Relaxed structures from a DFT study of an N vacancy near the interface of amorphous Al2O3 on amorphous Si3N4

They can include metastable forms and reference structures, such as a clean host or a free molecule. Learned potentials proposed many of the starting structures, and made any amorphous part.

A periodic cell (Al52N71O78Si54, charge -1), relaxed in r2SCAN:
255
Lattice="11 0 0 0 11 0 0 0 22.616" pbc="T T T"
Si 5.919 1.046 0.005
O 0.119 4.692 0.222
Si 0.857 6.178 0.162
N 4.481 5.051 0.268
N 10.801 1.928 0.411
N 0.121 10.227 0.428
O 0.02 7.523 0.502
Si 6.023 4.417 0.611
Si 10.133 8.875 0.693
Al 2.01 9.882 0.723
N 2.358 3.222 0.761
Si 3.222 1.716 1.044
O 8.683 0.577 1.076
Al 9.032 2.352 1.078
N 2.166 6.051 1.215
N 2.001 0.6 1.307
Si 3.165 4.655 1.264
N 6.894 9.139 1.382
Si 0.35 0.628 1.504
Si 3.279 7.339 1.457
N 6.167 0.679 1.697
N 8.844 6.021 1.682
Si 7.54 10.719 1.926
N 2.455 8.711 2.047
N 9.497 8.998 2.243
N 6.44 4.694 2.31
N 4.058 1.863 2.538
N 4.668 7.035 2.458
Si 5.854 8.366 2.537
Si 8.148 4.734 2.643
Si 8.673 7.477 2.614
N 8.878 3.16 2.736
Si 5.014 0.465 2.955
N 3.69 4.484 2.956
N 10.922 0.337 3.135
N 4.835 9.661 3.069
Si 5.114 5.455 3.154
N 7.106 7.496 3.348
Si 3.189 9.36 3.446
Si 9.704 10.138 3.569
N 8.101 10.801 3.602
Si 3.381 2.94 3.695
N 2.788 10.976 3.908
N 1.687 2.53 3.966
N 9.524 7.236 4.035
Si 1.313 0.867 4.07
N 0.391 4.957 4.139
N 5.645 0.753 4.511
Si 8.878 3.139 4.474
N 8.435 4.991 4.451
Si 10.166 5.842 4.686
Si 7.232 6.434 4.705
N 5.702 5.635 4.79
Si 7.242 0.453 4.951
Si 0.728 3.594 4.982
N 2.773 8.83 5.113
N 10.04 9.531 5.157
N 7.701 2.208 5.303
N 4.034 2.804 5.335
N 10.254 2.822 5.519
Si 9.348 7.989 5.57
Si 2.704 10.528 5.586
N 1.153 0.297 5.716
Si 4.908 1.4 5.871
N 7.647 7.48 5.989
N 10.265 6.705 6.215
N 7.214 10.323 6.324
Si 5.208 5.542 6.414
Si 10.876 10.444 6.361
N 1.515 3.741 6.521
Si 2.964 7.856 6.47
N 3.826 0.298 6.606
Si 3.185 3.454 6.687
N 4.644 7.259 6.709
Si 7.187 2.919 6.812
N 9.735 0.525 7.059
N 3.796 4.972 7.053
Si 7.193 8.675 7.073
N 6.051 1.657 7.18
Si 10.046 2.186 7.183
N 1.856 6.753 7.234
N 6.29 4.397 7.265
Si 8.358 10.709 7.542
Si 0.176 6.522 7.574
N 0.451 9.445 7.625
N 8.784 9.016 7.681
N 8.63 2.9 7.832
N 3.199 8.996 7.842
N 3.503 2.542 8.126
Si 0.887 3.938 8.14
Si 3.538 0.848 8.207
Si 2.941 5.851 8.245
Si 4.567 8.011 8.234
N 0.264 2.394 8.483
N 10.701 5.085 8.472
N 6.192 8.44 8.557
Si 10.164 8.875 8.62
Si 1.835 9.665 8.631
N 2.059 0.334 8.819
Si 6.266 1.135 8.823
N 7.613 0.064 9.049
Si 6.046 4.086 9.04
N 10.689 7.384 8.975
N 2.157 4.614 9.079
N 4.774 0.496 9.372
N 3.832 6.895 9.389
Si 8.299 3.266 9.488
N 6.708 2.57 9.579
Si 3.271 3.441 9.598
N 7.514 4.837 9.587
Si 1.196 1.547 9.684
N 4.676 4.32 10.012
Si 10.591 6.049 9.955
N 9.924 9.806 9.977
Si 6.202 8.46 10.292
N 1.616 9.162 10.268
Si 8.392 10.351 10.433
N 2.345 2.463 10.637
Al 3.08 8.135 10.699
N 9.361 3.099 10.829
N 4.712 9.124 10.848
Si 7.675 5.768 10.906
O 9.223 6.223 10.926
O 6.302 6.769 10.85
Si 4.592 10.871 10.945
N 0.283 0.848 10.979
Al 4.575 5.819 11.049
Si 0.31 10.058 10.959
O 0.727 5.927 11.071
N 7.488 9.066 11.199
Si 9.853 1.621 11.568
N 8.656 0.464 11.663
O 3.26 0.122 11.928
O 3.441 6.922 11.95
N 5.686 0.463 12.123
Al 2.658 1.775 12.32
Al 9.232 4.02 12.44
O 7.673 4.995 12.439
O 10.994 9.602 12.432
O 4.971 5.188 12.8
Al 0.951 5.816 12.773
Al 7.365 0.33 12.89
Al 7.309 8.476 12.977
O 3.994 2.789 13.08
O 9.832 2.346 13.191
O 10.569 4.735 13.27
Al 5.359 1.788 13.44
O 1.996 4.46 13.365
Al 4.752 10.264 13.397
Al 4.308 7.276 13.482
O 6.17 7.255 13.486
O 1.436 1.716 13.717
O 1.146 7.22 13.699
Al 9.94 9.73 13.726
Al 6.499 5.497 13.823
O 8.888 8.268 13.794
O 7.098 1.803 13.922
Al 0.629 3.378 13.927
O 3.936 8.885 13.92
O 6.624 9.867 13.883
Al 3.697 4.417 13.955
O 8.75 10.922 14.246
O 4.479 0.617 14.478
O 3.816 6.182 14.777
Al 8.809 1.723 14.862
O 0.275 9.871 14.901
Al 0.881 8.206 15.025
Al 0.997 0.547 15.064
O 5.952 4.268 15.129
O 7.881 5.952 15.064
Al 8.823 7.407 15.39
O 8.76 3.422 15.525
Al 7.479 10.272 15.561
O 10.5 1.269 15.72
O 0.553 3.569 15.696
O 3.401 3.692 15.669
O 10.532 7.389 15.951
O 2.34 0.134 16.11
Al 4.257 0.267 16.197
Al 7.455 4.561 16.195
Al 3.099 6.775 16.24
O 2.194 8.29 16.191
O 8.113 8.765 16.305
O 8.167 0.866 16.436
O 6.032 10.718 16.41
Al 4.963 3.468 16.543
O 1.753 5.695 16.591
Al 10.081 3.55 16.703
Al 1.978 3.941 16.689
O 4.851 1.76 16.92
Al 0.171 6.302 17.201
Al 6.609 1.316 17.305
Al 2.34 9.719 17.27
Al 9.911 0.801 17.373
O 6.774 3.198 17.355
O 9.824 5.173 17.361
O 6.753 5.679 17.484
O 4.144 6.842 17.635
O 4.003 10.078 17.553
O 9.562 2.464 18.016
O 9.614 10.154 18.01
O 4.518 4.179 18.116
Al 5.853 6.98 18.178
Al 8.253 8.919 18.197
O 0.499 0.785 18.328
O 1.464 3.421 18.293
O 6.379 8.609 18.262
O 1.382 9.248 18.623
Al 5.422 10.086 18.624
O 6.715 0.364 18.833
Al 6.29 4.393 18.834
O 0.806 6.417 18.827
O 9.038 7.398 18.761
Al 9.228 5.725 19.338
Al 3.701 6.159 19.265
Al 0 10.266 19.277
Al 1.444 1.917 19.393
O 7.934 4.519 19.461
Al 9.078 3.158 19.571
O 3.231 1.776 19.659
Al 4 3.344 19.66
O 10.333 4.395 19.82
O 5.427 6.102 19.756
Al 1.085 4.79 19.936
Al 1.302 7.789 19.887
O 2.931 4.771 19.98
O 3.12 7.652 20.006
O 8.088 9.382 19.985
O 4.457 10.19 20.106
O 5.673 3.364 20.207
Al 7.908 0.215 20.295
O 9.788 0.234 20.427
O 8.073 2.045 20.445
O 10.889 8.76 20.409
Al 9.247 8.125 20.567
O 1.36 0.533 20.673
Al 3.275 0.351 20.919
O 1.093 3.125 20.914
O 9.135 6.398 21.064
Al 4.06 8.748 21.138
O 1.142 6.293 21.174
O 5.829 8.153 21.339
Al 6.875 2.908 21.584
Al 10.912 0.506 21.689
O 6.781 10.791 21.71
O 2.769 9.758 21.799
Al 5.276 6.49 21.891
Al 7.049 9.098 22.188
O 8.867 8.72 22.257
N 4.189 1.109 22.383
O 6.824 5.801 22.407
O 8.535 3.662 22.527
Al 8.596 5.5 22.518
Si 0.864 3.246 22.558
O 3.913 7.604 22.567

A periodic cell (Al52N71O78Si54, net moment 1 μB), relaxed in r2SCAN:
255
Lattice="11 0 0 0 11 0 0 0 22.616" pbc="T T T"
Si 5.883 1.079 0.061
Si 0.852 6.168 0.15
O 0.088 4.687 0.214
N 4.486 4.959 0.238
N 10.793 1.92 0.409
N 0.128 10.218 0.427
O 0.016 7.51 0.504
Si 6.012 4.426 0.679
Si 10.136 8.869 0.696
Al 2.016 9.873 0.721
N 2.332 3.218 0.769
Si 3.209 1.726 1.048
O 8.659 0.581 1.067
Al 9.04 2.334 1.104
N 2.174 6.032 1.191
N 2.007 0.593 1.294
Si 3.154 4.633 1.27
Si 3.288 7.324 1.423
N 6.886 9.164 1.363
Si 0.357 0.62 1.503
N 6.155 0.694 1.718
N 8.827 6.013 1.677
Si 7.53 10.723 1.935
N 2.472 8.692 2.028
N 9.498 8.991 2.244
N 6.444 4.668 2.325
N 4.685 7.014 2.408
N 4.054 1.874 2.533
Si 5.859 8.364 2.512
Si 8.679 7.473 2.62
N 8.887 3.157 2.743
Si 8.166 4.729 2.663
Si 4.982 0.457 2.976
N 3.688 4.484 2.956
N 10.928 0.329 3.13
N 4.837 9.646 3.06
Si 5.103 5.459 3.17
N 7.102 7.488 3.327
Si 3.191 9.341 3.442
Si 9.704 10.132 3.573
N 8.1 10.802 3.6
Si 3.376 2.938 3.706
N 2.807 10.969 3.897
N 1.685 2.525 3.965
N 9.51 7.23 4.046
Si 1.321 0.859 4.071
N 0.384 4.951 4.138
N 5.639 0.747 4.515
Si 8.881 3.13 4.487
N 8.43 4.986 4.452
Si 10.17 5.843 4.699
Si 7.232 6.443 4.702
N 5.7 5.642 4.787
Si 7.238 0.449 4.956
Si 0.726 3.59 4.987
N 2.776 8.817 5.104
N 10.041 9.526 5.154
N 7.697 2.204 5.302
N 4.035 2.802 5.336
N 10.255 2.816 5.523
Si 9.34 7.992 5.589
Si 2.716 10.515 5.585
N 1.162 0.277 5.705
Si 4.908 1.399 5.878
N 7.636 7.484 5.984
N 10.261 6.703 6.221
N 7.214 10.32 6.323
Si 5.209 5.54 6.42
Si 10.88 10.436 6.361
N 1.514 3.735 6.521
Si 2.962 7.846 6.469
N 3.827 0.293 6.605
Si 3.185 3.451 6.692
N 4.645 7.256 6.707
Si 7.187 2.916 6.816
N 9.739 0.519 7.054
N 3.795 4.969 7.054
Si 7.183 8.674 7.077
N 6.052 1.652 7.18
Si 10.047 2.179 7.191
N 1.854 6.744 7.233
N 6.291 4.395 7.263
Si 8.362 10.703 7.539
Si 0.176 6.515 7.58
N 0.45 9.435 7.623
N 8.789 9.005 7.664
N 8.63 2.894 7.832
N 3.196 8.992 7.833
N 3.505 2.535 8.125
Si 0.886 3.932 8.144
Si 3.536 0.841 8.208
Si 2.939 5.846 8.248
Si 4.564 8.008 8.235
N 0.264 2.387 8.485
N 10.7 5.078 8.473
N 6.189 8.437 8.559
Si 10.163 8.867 8.619
Si 1.833 9.657 8.63
N 2.057 0.327 8.816
Si 6.266 1.127 8.824
N 7.614 0.054 9.045
Si 6.046 4.081 9.042
N 10.686 7.376 8.979
N 2.158 4.605 9.08
N 4.773 0.487 9.37
N 3.829 6.892 9.388
Si 8.299 3.261 9.49
N 6.708 2.563 9.577
Si 3.271 3.433 9.6
N 7.513 4.832 9.588
Si 1.196 1.537 9.686
N 4.675 4.315 10.013
Si 10.59 6.04 9.959
N 9.921 9.8 9.974
Si 6.198 8.454 10.296
N 1.614 9.154 10.267
Si 8.39 10.344 10.434
N 2.348 2.451 10.637
Al 3.076 8.125 10.702
N 9.361 3.092 10.828
Si 7.672 5.762 10.909
O 9.223 6.21 10.933
O 6.299 6.763 10.854
N 4.707 9.117 10.853
Si 4.59 10.864 10.944
N 0.282 0.839 10.98
Si 0.307 10.048 10.959
Al 4.575 5.81 11.055
O 0.728 5.918 11.071
N 7.483 9.062 11.203
Si 9.851 1.614 11.567
N 8.655 0.457 11.664
O 3.261 0.109 11.941
O 3.441 6.912 11.953
N 5.683 0.456 12.12
Al 2.652 1.765 12.321
Al 9.228 4.019 12.435
O 7.667 4.991 12.444
O 10.992 9.589 12.432
O 4.968 5.168 12.805
Al 0.946 5.806 12.773
Al 7.359 0.318 12.887
Al 7.297 8.469 12.98
O 3.986 2.776 13.089
O 9.83 2.34 13.193
O 10.561 4.731 13.273
Al 5.357 1.778 13.436
O 1.987 4.447 13.367
Al 4.728 10.259 13.386
O 6.159 7.248 13.49
Al 4.297 7.275 13.488
O 1.429 1.707 13.716
O 1.148 7.206 13.704
Al 9.932 9.72 13.72
Al 6.489 5.49 13.825
O 8.877 8.261 13.796
O 7.093 1.794 13.921
Al 0.616 3.367 13.921
O 3.922 8.881 13.931
O 6.612 9.86 13.89
Al 3.687 4.406 13.951
O 8.742 10.91 14.244
O 4.487 0.606 14.484
Al 8.8 1.714 14.848
O 3.813 6.17 14.778
O 0.264 9.86 14.903
Al 0.874 8.196 15.022
Al 0.988 0.536 15.053
O 5.948 4.263 15.149
O 7.867 5.95 15.079
Al 8.814 7.404 15.39
O 8.748 3.414 15.52
Al 7.463 10.257 15.559
O 10.493 1.261 15.716
O 0.542 3.563 15.695
O 3.394 3.684 15.679
O 10.522 7.376 15.952
O 2.33 0.128 16.104
Al 4.247 0.255 16.196
Al 7.453 4.557 16.195
Al 3.094 6.763 16.238
O 2.186 8.275 16.194
O 8.103 8.756 16.317
O 8.157 0.854 16.426
O 6.024 10.683 16.449
Al 4.954 3.457 16.538
O 1.75 5.682 16.599
Al 10.068 3.541 16.69
Al 1.965 3.928 16.686
O 4.862 1.749 16.912
Al 0.164 6.285 17.191
Al 6.612 1.304 17.297
Al 2.32 9.711 17.26
Al 9.903 0.787 17.359
O 6.792 3.181 17.37
O 9.809 5.16 17.376
O 6.761 5.663 17.524
O 4.143 6.814 17.641
O 3.978 10.077 17.562
O 9.559 2.451 18.006
O 9.581 10.156 18.032
O 4.547 4.151 18.134
Al 5.844 6.964 18.2
Al 8.23 8.911 18.204
O 0.489 0.775 18.331
O 1.464 3.417 18.303
O 6.369 8.593 18.281
O 1.35 9.236 18.606
Al 5.421 10.089 18.594
O 6.722 0.367 18.837
Al 6.311 4.346 18.809
O 0.787 6.403 18.823
O 9.011 7.398 18.788
Al 9.222 5.717 19.34
Al 3.669 6.174 19.269
Al 10.985 10.256 19.27
Al 1.452 1.902 19.389
O 7.931 4.494 19.502
Al 9.098 3.145 19.55
O 3.244 1.776 19.663
Al 4.005 3.348 19.675
O 10.328 4.387 19.831
O 5.385 6.122 19.808
Al 1.083 4.774 19.92
Al 1.279 7.786 19.87
O 2.93 4.77 19.982
O 3.094 7.673 19.99
O 8.055 9.382 20.025
O 4.483 10.183 20.105
O 5.687 3.382 20.245
Al 7.918 0.212 20.275
O 9.79 0.231 20.432
O 8.088 2.035 20.444
O 10.876 8.756 20.413
Al 9.235 8.119 20.579
O 1.379 0.52 20.674
Al 3.295 0.344 20.912
O 1.09 3.114 20.915
O 9.125 6.389 21.076
Al 4.075 8.734 21.129
O 1.133 6.28 21.164
O 5.857 8.146 21.371
Al 6.942 2.934 21.515
Al 10.927 0.494 21.685
O 6.771 10.891 21.724
Al 5.29 6.442 21.81
O 2.823 9.765 21.824
Al 7.059 9.155 22.165
O 6.818 5.65 22.348
O 8.868 8.726 22.264
N 4.194 1.157 22.371
O 8.457 3.636 22.543
Al 8.626 5.481 22.523
O 3.907 7.528 22.512
Si 0.849 3.24 22.553

A periodic cell (Al52N71O78Si54, charge +1), relaxed in r2SCAN:
255
Lattice="11 0 0 0 11 0 0 0 22.616" pbc="T T T"
Si 5.874 1.131 0.056
Si 0.874 6.148 0.126
O 0.092 4.681 0.22
N 4.62 4.884 0.163
N 10.767 1.935 0.402
N 0.121 10.207 0.431
O 0.054 7.489 0.518
N 2.359 3.201 0.738
Si 10.153 8.84 0.705
Al 2.019 9.863 0.71
Si 3.203 1.697 1.044
O 8.657 0.589 1.052
Al 8.978 2.355 1.074
Si 5.841 5.504 1.093
N 2.248 5.984 1.111
Si 3.24 4.584 1.196
N 1.982 0.583 1.297
Si 3.337 7.287 1.278
N 6.913 9.185 1.288
Si 0.327 0.617 1.503
N 6.139 0.691 1.714
N 8.85 6.002 1.728
Si 7.522 10.739 1.908
N 2.559 8.63 1.978
N 4.89 6.839 2.104
N 9.562 8.927 2.279
N 6.483 4.741 2.433
Si 5.925 8.389 2.435
N 4.04 1.849 2.533
N 8.886 3.127 2.74
Si 8.214 4.706 2.709
Si 8.684 7.473 2.654
Si 4.974 0.433 2.967
N 3.7 4.461 2.959
N 4.849 9.578 3.039
N 10.919 0.31 3.133
N 7.089 7.537 3.318
Si 5.112 5.328 3.366
Si 3.202 9.306 3.429
Si 9.704 10.106 3.582
N 8.095 10.771 3.578
Si 3.361 2.899 3.706
N 2.812 10.931 3.874
N 1.675 2.509 3.96
Si 1.32 0.835 4.06
N 0.377 4.974 4.176
N 9.315 7.168 4.17
N 5.629 0.706 4.508
Si 8.891 3.083 4.494
N 8.452 4.915 4.498
Si 7.331 6.492 4.693
Si 10.141 5.822 4.772
Si 7.235 0.419 4.943
N 5.748 5.686 4.863
Si 0.729 3.588 4.992
N 2.798 8.782 5.091
N 10.045 9.495 5.156
N 7.699 2.163 5.299
N 4.045 2.793 5.326
N 10.27 2.788 5.522
Si 2.73 10.486 5.574
N 1.178 0.244 5.688
Si 9.29 8.016 5.717
Si 4.913 1.382 5.874
N 7.589 7.476 6.045
N 10.258 6.715 6.261
N 7.215 10.306 6.321
Si 10.893 10.416 6.352
N 1.529 3.726 6.519
Si 5.25 5.558 6.492
Si 2.974 7.833 6.48
N 3.828 0.28 6.594
Si 3.201 3.449 6.692
N 4.661 7.263 6.742
Si 7.195 2.893 6.819
N 9.754 0.502 7.043
N 3.813 4.969 7.054
Si 7.14 8.68 7.107
N 6.054 1.635 7.176
Si 10.06 2.162 7.193
N 1.866 6.732 7.236
N 6.302 4.37 7.284
Si 8.377 10.691 7.524
Si 0.194 6.511 7.602
N 8.811 8.976 7.619
N 0.453 9.418 7.62
N 8.639 2.874 7.829
N 3.192 8.991 7.831
N 3.517 2.525 8.12
Si 0.895 3.922 8.143
Si 3.537 0.829 8.202
Si 2.949 5.835 8.256
Si 4.555 8.017 8.264
N 0.272 2.377 8.48
N 10.71 5.07 8.479
N 6.179 8.455 8.589
Si 10.17 8.853 8.621
Si 1.831 9.652 8.632
N 2.055 0.321 8.808
Si 6.27 1.104 8.819
N 7.62 0.025 9.028
N 10.701 7.371 8.997
Si 6.053 4.053 9.059
N 2.167 4.591 9.078
N 4.773 0.468 9.365
N 3.824 6.887 9.399
Si 8.308 3.246 9.49
N 6.72 2.535 9.579
Si 3.278 3.418 9.599
N 7.516 4.811 9.597
Si 1.197 1.526 9.687
N 4.678 4.302 10.014
Si 10.595 6.028 9.968
N 9.911 9.793 9.965
Si 6.19 8.45 10.323
N 1.611 9.152 10.267
Si 8.386 10.338 10.436
N 2.351 2.437 10.632
Al 3.063 8.116 10.715
N 9.372 3.088 10.825
Si 7.675 5.755 10.909
O 9.226 6.201 10.932
O 6.301 6.756 10.851
N 4.695 9.109 10.87
Si 4.583 10.858 10.946
N 0.28 0.828 10.979
Si 0.299 10.039 10.957
Al 4.574 5.798 11.059
O 0.738 5.908 11.074
N 7.476 9.067 11.217
Si 9.852 1.609 11.567
N 8.652 0.455 11.661
O 3.258 0.103 11.95
O 3.436 6.901 11.957
N 5.677 0.455 12.118
Al 2.645 1.762 12.322
Al 9.228 4.018 12.431
O 7.668 4.988 12.442
O 10.974 9.565 12.423
O 4.975 5.149 12.789
Al 0.945 5.804 12.776
Al 7.352 0.322 12.885
Al 7.284 8.478 12.992
O 3.977 2.773 13.083
O 9.825 2.339 13.191
O 10.557 4.733 13.273
Al 5.354 1.786 13.426
O 1.982 4.444 13.364
Al 4.711 10.268 13.388
Al 4.289 7.291 13.479
O 6.144 7.251 13.481
O 1.418 1.712 13.711
O 1.155 7.203 13.706
Al 9.914 9.734 13.708
Al 6.481 5.491 13.809
O 8.864 8.273 13.799
O 7.089 1.805 13.912
Al 0.61 3.371 13.918
Al 3.683 4.405 13.935
O 3.91 8.889 13.943
O 6.598 9.868 13.904
O 8.729 10.921 14.243
O 4.491 0.617 14.489
O 3.807 6.166 14.748
Al 8.793 1.725 14.837
O 0.248 9.877 14.89
Al 0.972 0.55 15.048
Al 0.852 8.213 15.002
O 5.939 4.268 15.141
O 7.858 5.962 15.061
Al 8.802 7.416 15.387
O 8.739 3.427 15.51
Al 7.451 10.269 15.565
O 10.481 1.276 15.717
O 0.533 3.576 15.693
O 3.385 3.688 15.672
O 10.511 7.387 15.94
O 2.313 0.152 16.102
Al 4.229 0.275 16.193
Al 7.448 4.568 16.169
Al 3.075 6.784 16.182
O 2.159 8.287 16.177
O 8.095 8.766 16.325
O 8.146 0.872 16.419
Al 4.943 3.469 16.526
O 6.018 10.697 16.482
O 1.754 5.694 16.596
Al 10.056 3.557 16.681
Al 1.958 3.938 16.676
O 4.853 1.763 16.924
Al 0.161 6.296 17.168
Al 2.302 9.722 17.238
Al 6.611 1.329 17.296
Al 9.886 0.809 17.357
O 6.783 3.202 17.366
O 9.802 5.177 17.374
O 6.766 5.685 17.491
O 3.964 10.064 17.524
O 4.154 6.837 17.564
O 9.54 2.473 18.001
O 4.54 4.188 18.125
Al 5.846 7.006 18.107
O 9.555 10.183 18.05
Al 8.221 8.933 18.217
O 0.471 0.803 18.334
O 1.457 3.449 18.305
O 6.371 8.625 18.281
Al 5.418 10.131 18.543
O 1.327 9.258 18.586
O 6.733 0.398 18.84
Al 6.314 4.376 18.776
O 0.77 6.418 18.806
O 9.005 7.426 18.806
Al 3.648 6.177 19.162
Al 9.227 5.736 19.325
Al 10.975 10.279 19.265
Al 1.441 1.927 19.386
Al 9.085 3.174 19.541
O 7.921 4.531 19.488
O 3.235 1.819 19.668
Al 3.998 3.385 19.672
O 5.386 6.152 19.728
O 10.32 4.403 19.832
Al 1.274 7.804 19.836
Al 1.078 4.787 19.898
O 3.095 7.685 19.904
O 2.933 4.81 19.971
O 4.44 10.25 20.041
O 8.042 9.396 20.079
Al 7.917 0.254 20.275
O 5.682 3.467 20.257
O 9.781 0.25 20.435
O 10.881 8.772 20.411
O 8.09 2.08 20.465
Al 9.248 8.125 20.586
O 1.372 0.542 20.674
Al 3.278 0.376 20.899
O 1.091 3.134 20.908
Al 4.051 8.79 21.029
O 1.127 6.287 21.142
O 9.098 6.388 21.081
O 5.822 8.252 21.231
Al 6.895 2.953 21.506
Al 5.304 6.527 21.538
Al 10.921 0.491 21.686
O 6.767 10.95 21.71
O 2.802 9.761 21.796
Al 7.075 9.198 22.059
O 8.888 8.701 22.278
N 4.178 1.126 22.377
O 3.921 7.5 22.37
Si 0.853 3.237 22.545
O 6.806 6.115 22.518
O 8.239 3.74 22.575
Al 8.591 5.552 22.561
